Relaxed structures: Fd-3m PrPt2(100) on I-42m Ag2ZnSnS4(001)

1 cell of PrPt2(100) on 1 of Ag2ZnSnS4(001), with [011] along [100]; the film is strained by −0.8% and −0.8% in the plane and +1.2% along its normal. The learned potential PET-MAD placed the film on the substrate, for up to three pairs of terminations. DFT then relaxed up to 6 Å on each side of the interface, with the rest of the substrate held and the rest of the film rigid, and the same atoms of each slab alone.

The interface (8 Ag, 6 Pr, 12 Pt, 16 S, 4 Sn and 4 Zn atoms), relaxed in r2SCAN+rVV10:
50
Lattice="5.4507 0 0 0 5.4507 0 0 0 48" pbc="T T F"
Ag 2.716 0.005 6.761
S 1.13 1.625 7.173
S 4.308 3.839 7.168
Sn 5.448 0.004 8.618
Zn 2.724 2.728 8.559
S 4.025 1.396 10.008
S 1.421 4.066 10.007
Ag 2.725 0 11.649
Ag 0 2.725 11.649
S 1.328 1.328 13.288
S 4.122 4.122 13.288
Zn 0 0 14.687
Sn 2.725 2.725 14.687
S 4.122 1.328 16.086
S 1.328 4.122 16.086
Ag 2.725 0 17.725
Ag 0 2.725 17.725
S 1.397 1.397 19.364
S 4.054 4.054 19.364
Sn 0 0 20.763
Zn 2.725 2.725 20.763
S 4.054 1.397 22.162
S 1.397 4.054 22.162
Ag 2.725 0 23.801
Ag 0 2.725 23.801
S 1.176 1.18 25.373
S 4.114 4.076 25.556
Sn 3.154 1.937 26.604
Zn 0.44 4.983 26.773
S 1.676 3.56 28.149
S 5.289 0.534 29.14
Pr 4.334 3.244 29.326
Ag 2.414 0.43 29.382
Pt 3.078 1.841 31.651
Pt 3.091 4.577 31.721
Pr 0.313 0.491 32.016
Pt 4.483 3.156 33.536
Pt 1.738 3.169 33.595
Pr 3.075 0.455 34.438
Pt 0.35 1.801 35.468
Pt 0.348 4.542 35.461
Pr 3.085 3.174 36.425
Pt 1.716 0.443 37.397
Pt 4.453 0.447 37.396
Pr 0.363 3.171 38.496
Pt 3.083 1.802 39.31
Pt 3.087 4.549 39.318
Pr 0.37 0.44 40.918
Pt 1.681 3.17 41.182
Pt 4.515 3.17 41.171

The strained slab of Fd-3m PrPt2(100) alone (6 Pr and 12 Pt atoms), relaxed in r2SCAN+rVV10:
18
Lattice="5.4507 0 0 0 5.4507 0 0 0 24" pbc="T T F"
Pr 0.5 3.177 6.897
Pt 3.069 1.761 7.787
Pt 3.068 4.6 7.787
Pr 0.347 0.451 8.82
Pt 4.507 3.18 9.628
Pt 1.763 3.181 9.727
Pr 3.075 0.457 10.709
Pt 0.351 1.822 11.665
Pt 0.349 4.535 11.668
Pr 3.087 3.183 12.626
Pt 1.718 0.452 13.599
Pt 4.455 0.456 13.597
Pr 0.365 3.18 14.698
Pt 3.085 1.811 15.512
Pt 3.089 4.559 15.52
Pr 0.372 0.449 17.119
Pt 1.683 3.179 17.384
Pt 4.517 3.179 17.372

The interface (8 Ag, 6 Pr, 12 Pt, 16 S, 4 Sn and 4 Zn atoms), relaxed in r2SCAN+rVV10:
50
Lattice="5.4507 0 0 0 5.4507 0 0 0 48" pbc="T T F"
Ag 2.716 0.005 6.545
S 1.13 1.625 6.957
S 4.308 3.839 6.952
Zn 2.724 2.728 8.343
Sn 5.448 0.004 8.402
S 4.025 1.396 9.792
S 1.421 4.066 9.791
Ag 2.725 0 11.433
Ag 0 2.725 11.433
S 1.328 1.328 13.072
S 4.122 4.122 13.072
Zn 0 0 14.471
Sn 2.725 2.725 14.471
S 4.122 1.328 15.87
S 1.328 4.122 15.87
Ag 2.725 0 17.509
Ag 0 2.725 17.509
S 1.397 1.397 19.148
S 4.054 4.054 19.148
Sn 0 0 20.547
Zn 2.725 2.725 20.547
S 4.054 1.397 21.946
S 1.397 4.054 21.946
Ag 2.725 0 23.585
Ag 0 2.725 23.585
S 1.26 1.273 25.222
S 4.122 4.105 25.249
Sn 2.686 2.678 26.61
Zn 0.017 5.389 26.673
S 3.993 1.162 28.059
S 1.336 4.079 28.111
Ag 1.454 2.234 29.946
Pt 4.233 2.229 30.163
Pr 3.039 4.957 30.414
Pt 0.293 0.8 31.984
Pt 0.093 3.523 32.053
Pr 2.875 2.187 32.871
Pt 1.609 4.849 33.866
Pt 4.319 4.983 33.932
Pr 0.189 2.188 34.885
Pt 2.922 0.835 35.832
Pt 2.923 3.561 35.836
Pr 0.172 4.921 36.841
Pt 1.588 2.196 37.816
Pt 4.303 2.196 37.829
Pr 2.864 4.924 38.809
Pt 0.274 0.819 39.769
Pt 0.273 3.577 39.763
Pr 2.72 2.197 41.04
Pt 3.961 4.918 41.332

The strained slab of Fd-3m PrPt2(100) alone (6 Pr and 12 Pt atoms), relaxed in r2SCAN+rVV10:
18
Lattice="5.4507 0 0 0 5.4507 0 0 0 24" pbc="T T F"
Pt 3.907 2.163 6.582
Pr 2.746 4.888 6.99
Pt 0.205 0.831 8.13
Pt 0.202 3.497 8.131
Pr 2.78 2.164 9.114
Pt 4.192 4.891 9.989
Pt 1.47 4.888 10.07
Pr 0.104 2.163 11.054
Pt 2.86 0.803 11.988
Pt 2.861 3.529 11.992
Pr 0.11 4.889 12.998
Pt 1.526 2.165 13.972
Pt 4.241 2.164 13.985
Pr 2.802 4.892 14.965
Pt 0.212 0.787 15.925
Pt 0.211 3.545 15.919
Pr 2.658 2.166 17.197
Pt 3.899 4.886 17.489

The interface (8 Ag, 6 Pr, 12 Pt, 16 S, 4 Sn and 4 Zn atoms), relaxed in r2SCAN+rVV10:
50
Lattice="5.4507 0 0 0 5.4507 0 0 0 48" pbc="T T F"
Ag 2.716 0.005 6.8
S 1.13 1.625 7.211
S 4.308 3.839 7.207
Zn 2.724 2.728 8.598
Sn 5.448 0.004 8.657
S 4.025 1.396 10.046
S 1.421 4.066 10.046
Ag 2.725 0 11.687
Ag 0 2.725 11.687
S 1.328 1.328 13.327
S 4.122 4.122 13.327
Zn 0 0 14.725
Sn 2.725 2.725 14.725
S 4.122 1.328 16.124
S 1.328 4.122 16.124
Ag 2.725 0 17.763
Ag 0 2.725 17.763
S 1.397 1.397 19.402
S 4.054 4.054 19.402
Sn 0 0 20.801
Zn 2.725 2.725 20.801
S 4.054 1.397 22.2
S 1.397 4.054 22.2
Ag 2.725 0 23.839
Ag 0 2.725 23.839
S 1.253 1.273 25.499
S 4.159 4.15 25.462
Sn 2.797 2.637 26.821
Zn 5.44 5.405 26.952
S 1.368 4.037 28.29
S 3.936 1.092 28.42
Ag 0.171 2.384 29.766
Pt 1.446 5.107 30.426
Pt 4.159 5.121 30.529
Pr 2.88 2.378 31.139
Pt 0.259 1.061 32.351
Pt 0.092 3.804 32.423
Pr 2.869 5.116 33.316
Pt 4.212 2.333 34.262
Pt 1.489 2.436 34.325
Pr 0.146 5.127 35.289
Pt 2.882 1.033 36.235
Pt 2.88 3.758 36.24
Pr 0.154 2.403 37.213
Pt 1.527 5.122 38.239
Pt 4.229 5.124 38.243
Pr 2.874 2.394 39.183
Pt 0.153 3.71 40.147
Pt 0.164 1.079 40.155
Pr 2.879 5.12 41.121

The strained slab of Fd-3m PrPt2(100) alone (6 Pr and 12 Pt atoms), relaxed in r2SCAN+rVV10:
18
Lattice="5.4507 0 0 0 5.4507 0 0 0 24" pbc="T T F"
Pt 1.514 5.098 6.763
Pt 4.161 5.098 6.767
Pr 2.834 2.373 7.211
Pt 0.116 1.007 8.599
Pt 0.116 3.736 8.597
Pr 2.841 5.097 9.463
Pt 1.474 2.372 10.497
Pt 4.215 2.373 10.501
Pr 0.116 5.099 11.479
Pt 2.843 1.006 12.429
Pt 2.841 3.731 12.434
Pr 0.115 2.375 13.407
Pt 1.488 5.095 14.433
Pt 4.19 5.096 14.437
Pr 2.835 2.367 15.377
Pt 0.124 1.052 16.349
Pt 0.114 3.682 16.341
Pr 2.84 5.092 17.315
